Relaxed crystal structures

SrW2O6 (C2/m), relaxed in r2SCAN+U:
{"group": "C2/m", "cell": {"a": 5.118, "b": 9.613, "c": 5.268, "beta": 92.09}, "sites": [["Sr", "2a", 0, 0, 0], ["W", "4h", 0, 0.3416, 0.5], ["O", "4i", 0.3828, 0, 0.7075], ["O", "8j", 0.191, 0.1863, 0.2993]]}

Al2WO6 (P42/mnm), relaxed in r2SCAN+U:
{"group": "P4_2/mnm", "cell": {"a": 4.482, "c": 8.622}, "sites": [["W", "2a", 0, 0, 0], ["Al", "4e", 0, 0, 0.3358], ["O", "4f", 0.3049, 0.3049, 0], ["O", "8j", 0.3019, 0.3019, 0.3335]]}

WBO4 (I41/amd), relaxed in r2SCAN+U:
{"group": "I4_1/amd", "origin": 2, "cell": {"a": 6.29, "c": 5.395}, "sites": [["W", "4a", 0, 0.75, 0.125], ["B", "4b", 0, 0.25, 0.375], ["O", "16h", 0, 0.0769, 0.1936]]}

BeWO4 (I41/amd), relaxed in r2SCAN+U:
{"group": "I4_1/amd", "origin": 2, "cell": {"a": 6.133, "c": 5.74}, "sites": [["W", "4a", 0, 0.75, 0.125], ["Be", "4b", 0, 0.25, 0.375], ["O", "16h", 0, 0.0643, 0.1835]]}

BeWO4 (I41/a), relaxed in r2SCAN+U:
{"group": "I4_1/a", "origin": 1, "cell": {"a": 4.526, "c": 9.891}, "sites": [["Be", "4a", 0, 0, 0], ["W", "4b", 0, 0, 0.5], ["O", "16f", 0.2784, 0.1758, 0.0728]]}

TiSiO4 (I41/a), relaxed in r2SCAN+U:
{"group": "I4_1/a", "origin": 1, "cell": {"a": 4.565, "c": 10.227}, "sites": [["Si", "4a", 0, 0, 0], ["Ti", "4b", 0, 0, 0.5], ["O", "16f", 0.266, 0.1762, 0.0762]]}

TiSiO4 (I41/amd), relaxed in r2SCAN+U:
{"group": "I4_1/amd", "origin": 2, "cell": {"a": 6.278, "c": 5.908}, "sites": [["Ti", "4a", 0, 0.75, 0.125], ["Si", "4b", 0, 0.25, 0.375], ["O", "16h", 0, 0.0586, 0.1916]]}

BeWO4 (P-43m), relaxed in r2SCAN+U:
{"group": "P-43m", "cell": {"a": 3.972}, "sites": [["Be", "1a", 0, 0, 0], ["W", "1b", 0.5, 0.5, 0.5], ["O", "4e", 0.2407, 0.2407, 0.2407]]}

WBO3 (R-3c), relaxed in r2SCAN+U:
{"group": "R-3c", "cell": {"a": 4.816, "c": 15.256}, "sites": [["W", "6b", 0, 0, 0], ["B", "6a", 0, 0, 0.25], ["O", "18e", 0.2856, 0, 0.25]]}

WBO3 (R-3c), relaxed in HSE06:
{"group": "R-3c", "cell": {"a": 4.772, "c": 15.231}, "sites": [["W", "6b", 0, 0, 0], ["B", "6a", 0, 0, 0.25], ["O", "18e", 0.2879, 0, 0.25]]}

WSiO4 (I41/amd), relaxed in r2SCAN+U:
{"group": "I4_1/amd", "origin": 2, "cell": {"a": 6.597, "c": 5.822}, "sites": [["W", "4a", 0, 0.75, 0.125], ["Si", "4b", 0, 0.25, 0.375], ["O", "16h", 0, 0.0732, 0.1833]]}

AlW(BO3)2 (R-3), relaxed in r2SCAN+U:
{"group": "R-3", "cell": {"a": 4.628, "c": 14.585}, "sites": [["W", "3a", 0, 0, 0], ["Al", "3b", 0, 0, 0.5], ["B", "6c", 0, 0, 0.2423], ["O", "18f", 0.2838, -0.0255, 0.2437]]}

LiWO2 (C2/c), relaxed in r2SCAN+U:
{"group": "C2/c", "cell": {"a": 10.473, "b": 2.981, "c": 5.123, "beta": 100.03}, "sites": [["Li", "4c", 0.25, 0.25, 0], ["W", "4e", 0, 0.2045, 0.25], ["O", "8f", 0.1254, 0.2905, 0.6248]]}

WMo(BO3)2 (R-3), relaxed in r2SCAN+U:
{"group": "R-3", "cell": {"a": 4.81, "c": 15.255}, "sites": [["W", "3a", 0, 0, 0], ["Mo", "3b", 0, 0, 0.5], ["B", "6c", 0, 0, 0.2497], ["O", "18f", 0.2862, 0.0004, 0.2498]]}

WBO3 (P6322), relaxed in r2SCAN+U:
{"group": "P6_322", "cell": {"a": 4.731, "c": 5.349}, "sites": [["W", "2c", "1/3", "2/3", 0.25], ["B", "2a", 0, 0, 0], ["O", "6g", 0.2913, 0, 0]]}

WBO3 (P63/m), relaxed in r2SCAN+U:
{"group": "P6_3/m", "cell": {"a": 4.834, "c": 5.841}, "sites": [["W", "2b", 0, 0, 0], ["B", "2c", "1/3", "2/3", 0.25], ["O", "6h", 0.0837, 0.357, 0.25]]}
